Relaxed surfaces of Zn2BeMgTe4 (I-4)

Miller indices refer to the conventional cell with roughly a = 6.1 Å, c = 12.2 Å. A slab's termination, or an adsorbate's site, needn't be the most stable one. Unless it was free, the lattice is the bulk crystal's, which may come from another functional.

A (110) slab (3 Be, 3 Mg, 12 Te and 6 Zn atoms), relaxed in r2SCAN with the first 8 atoms held:
24
Lattice="7.4664 0 0 -2.5143 7.0303 0 0 0 25.2593" pbc="T T F"
Te 3.678 2.759 11.46
Mg 3.733 0 11.576
Zn -1.257 3.515 11.576
Te -1.398 6.153 11.691
Be 0 0 13.725
Te 0.012 2.479 13.651
Zn 2.476 3.515 13.725
Te 2.622 6.184 13.8
Te -1.427 6.349 7.034
Te 3.437 2.721 7.266
Zn 3.35 0.219 7.81
Mg 5.883 3.757 7.759
Te 2.502 5.999 9.337
Be 2.495 3.502 9.379
Zn -2.466 6.998 9.37
Te 0.162 2.644 9.516
Te -1.273 6.228 15.695
Te 3.638 2.625 15.958
Mg -1.179 3.474 15.993
Zn 1.259 6.993 15.961
Zn 7.133 0.234 17.492
Be 2.144 3.707 17.479
Te 2.399 6.023 18.139
Te 0.14 2.674 18.303

A (110) slab (6 Be, 6 Mg, 24 Te and 12 Zn atoms), relaxed in r2SCAN:
48
Lattice="8.5993 0 0 0 12.2082 0 0 0 27.219" pbc="T T F"
Te 8.223 5.057 6.954
Te 4.457 11.162 6.968
Zn 3.339 9.263 7.936
Mg 0.113 2.766 8.042
Be 8.057 5.844 9.111
Te 2.126 7.447 9.119
Te 6.536 7.715 9.139
Be 4.514 12.047 9.141
Te 6.505 1.388 9.181
Te 2.224 1.415 9.264
Zn 4.419 6.482 9.815
Zn 0.05 0.21 10.022
Te 0.027 4.746 11.297
Te 4.408 10.828 11.308
Zn 2.036 3.008 11.369
Zn 6.386 9.044 11.367
Mg 2.276 9.055 11.394
Mg 6.496 2.987 11.457
Te 4.21 4.565 11.553
Te 8.565 10.554 11.744
Te 2.011 1.389 13.521
Te 6.274 7.468 13.515
Zn 4.323 0.026 13.598
Be 4.27 5.992 13.561
Zn 8.575 6.13 13.621
Te 6.625 1.364 13.704
Te 2.288 7.493 13.698
Be 0.03 12.096 13.658
Te 4.334 4.45 15.475
Te 0.089 10.669 15.666
Mg 2.024 2.951 15.825
Mg 6.403 9.091 15.762
Zn 6.513 2.94 15.852
Te 8.491 4.724 15.911
Zn 2.263 9.112 15.85
Te 4.272 10.85 15.922
Zn 4.25 6.314 17.197
Zn 8.48 0.378 17.404
Te 2.076 7.519 17.955
Te 6.394 7.492 18.038
Te 2.174 1.343 18.1
Te 6.363 1.611 18.08
Be 8.385 5.943 18.078
Be 4.842 11.948 18.108
Mg 4.186 8.87 19.177
Zn 0.961 3.159 19.283
Te 8.442 5.058 20.251
Te 4.676 11.161 20.265

A (102) slab (5 Be, 5 Mg, 20 Te and 10 Zn atoms), relaxed in r2SCAN with the first 8 atoms held:
40
Lattice="6.0806 0 0 0 17.2318 0 0 0 23.2044" pbc="T T F"
Te 4.59 2.342 11.546
Te 4.695 6.381 11.51
Te 4.426 15.039 11.468
Mg 0 0.017 11.565
Be 0 4.325 11.565
Zn 0 8.633 11.565
Zn 0 12.94 11.565
Te 4.531 10.768 11.737
Te 4.41 2.057 7.012
Te 4.708 10.666 7.016
Te 4.409 6.737 7.097
Te 4.302 15.026 7.279
Mg 5.64 4.385 7.692
Be 5.664 8.637 7.809
Zn 5.674 12.915 7.813
Zn 5.653 17.166 7.82
Zn 3.122 2.169 9.306
Te 1.416 8.579 9.342
Mg 3.123 10.77 9.295
Zn 3.068 6.463 9.363
Te 1.584 13.082 9.439
Be 3.036 15.081 9.375
Te 1.673 17.152 9.36
Te 1.526 4.293 9.57
Te 1.441 4.282 13.572
Te 1.595 8.789 13.678
Te 1.668 12.861 13.675
Zn 3.061 2.176 13.763
Be 3.054 10.802 13.766
Zn 3.096 15.102 13.801
Te 1.5 0.012 13.876
Mg 3.138 6.475 13.853
Be 5.666 0.089 15.299
Zn 5.661 8.645 15.32
Zn 5.666 4.271 15.356
Mg 5.643 12.948 15.398
Te 4.205 10.698 15.924
Te 4.504 2.065 15.977
Te 4.528 15.352 16.002
Te 4.609 6.454 16.211

A (001) slab (3 Be, 3 Mg, 12 Te and 6 Zn atoms), relaxed in r2SCAN with the first 14 atoms held:
24
Lattice="6.0806 0 0 0 6.0806 0 0 0 32.6323" pbc="T T F"
Te 4.695 1.491 11.846
Te 1.386 4.59 11.846
Be 0 0 13.264
Zn 3.04 3.04 13.264
Te 1.491 1.386 14.682
Te 4.59 4.695 14.682
Zn 3.04 0 16.316
Mg 0 3.04 16.316
Te 4.426 1.55 17.95
Te 1.655 4.531 17.95
Zn 0 0 19.368
Be 3.04 3.04 19.368
Te 1.55 1.655 20.786
Te 4.531 4.426 20.786
Zn 0 0 8.467
Te 1.662 1.785 8.522
Te 4.418 4.296 8.522
Mg 3.04 0 10.19
Zn 0 3.04 10.209
Mg 3.04 0 22.447
Zn 0 3.04 22.418
Be 0 0 24.117
Te 4.569 1.637 24.133
Te 1.512 4.443 24.133

A (103) slab (8 Be, 8 Mg, 32 Te and 16 Zn atoms), relaxed in r2SCAN with the first 26 atoms held:
64
Lattice="11.3884 0 0 3.2466 11.7199 0 0 0 27.8477" pbc="T T F"
Be 4.92 1.792 11.387
Be 6.544 7.652 11.387
Te 7.244 2.586 11.737
Te 8.867 8.446 11.737
Zn 8.991 0.664 12.233
Zn 10.614 6.524 12.233
Te 11.39 1.607 12.82
Te 13.014 7.467 12.82
Zn 3.297 5.396 13.078
Zn 4.92 11.256 13.078
Te 4.116 0.577 13.395
Te 5.74 6.437 13.395
Mg 7.368 4.269 13.924
Mg 8.991 10.129 13.924
Te 9.967 5.095 14.362
Te 11.59 10.955 14.362
Be 11.439 3.141 14.769
Be 13.062 9.001 14.769
Te 2.374 3.935 15.119
Te 3.997 9.795 15.119
Zn 4.121 2.013 15.615
Zn 5.744 7.873 15.615
Te 6.52 2.956 16.202
Te 8.144 8.816 16.202
Zn 8.192 0.885 16.46
Zn 9.815 6.745 16.46
Te 10.1 8.719 7.415
Te 8.434 2.364 7.497
Mg 10.598 11.569 7.956
Te 0.911 1.417 8.13
Te 2.388 7.154 8.131
Be 11.437 7.001 8.52
Be 10.04 1.021 8.599
Te 4.874 0.386 9.32
Zn 4.083 5.626 9.347
Te 6.552 6.298 9.288
Zn 5.596 11.446 9.34
Zn 9.089 9.666 9.539
Zn 7.966 4.061 9.582
Te 10.528 5.202 9.914
Te 12.422 11.001 10.034
Mg 2.474 8.674 10.427
Mg 12.178 2.992 10.45
Te 3.413 3.735 10.999
Te 5.037 9.583 11.014
Te 10.648 1.879 16.744
Te 12.292 7.709 16.718
Mg 2.55 5.576 17.416
Mg 4.069 11.398 17.428
Te 3.467 0.565 17.703
Te 5.171 6.476 17.844
Be 6.687 4.41 18.224
Be 8.424 10.171 18.155
Zn 10.745 3.798 18.473
Te 10.673 11.163 18.524
Te 8.864 5.484 18.648
Zn 12.635 9.442 18.567
Zn 3.445 2.792 19.233
Zn 5.409 8.647 19.369
Te 1.527 4.375 19.711
Te 3.335 10.161 19.812
Mg 5.335 0.51 20.018
Te 5.741 3.243 20.289
Te 7.685 9.488 20.33

A (110) slab (6 Be, 6 Mg, 24 Te and 12 Zn atoms), relaxed in r2SCAN:
48
Lattice="8.5993 0 0 0 12.2082 0 0 0 27.3674" pbc="T T F"
Te 2.029 1.442 6.957
Te 6.598 1.506 7.125
Zn 4.299 0.504 7.741
Be 0.035 0.439 7.755
Te 4.379 4.684 9.11
Mg 2.13 3.12 9.249
Te 0.034 10.74 9.246
Zn 6.467 3.131 9.295
Te 8.522 4.73 9.394
Te 4.243 10.741 9.52
Mg 6.466 9.221 9.818
Zn 2.102 9.381 9.93
Te 6.334 1.377 11.399
Zn 4.31 5.813 11.409
Te 2.264 1.367 11.515
Be 8.586 5.901 11.466
Te 2.051 7.36 11.466
Be 4.319 12.184 11.612
Zn 8.58 12.202 11.631
Te 6.547 7.323 11.69
Zn 2.156 2.928 13.637
Te 0.078 4.567 13.577
Te 4.38 10.691 13.577
Mg 6.439 2.931 13.663
Mg 2.16 9.035 13.704
Zn 6.443 9.032 13.73
Te 4.22 4.587 13.791
Te 8.522 10.671 13.791
Te 2.053 1.219 15.678
Zn 0.019 6.098 15.736
Be 4.28 6.08 15.756
Te 6.549 1.256 15.901
Te 6.335 7.471 15.853
Be 0.013 12.005 15.901
Te 2.265 7.481 15.968
Zn 4.289 11.917 15.959
Zn 6.498 3.276 17.438
Mg 2.134 3.117 17.549
Te 4.357 4.637 17.848
Te 0.078 10.834 17.974
Te 8.566 4.636 18.121
Zn 2.132 9.235 18.073
Mg 6.47 9.224 18.118
Te 4.22 10.788 18.258
Be 8.564 6.543 19.612
Zn 4.301 6.608 19.626
Te 2.001 7.61 20.243
Te 6.571 7.546 20.41
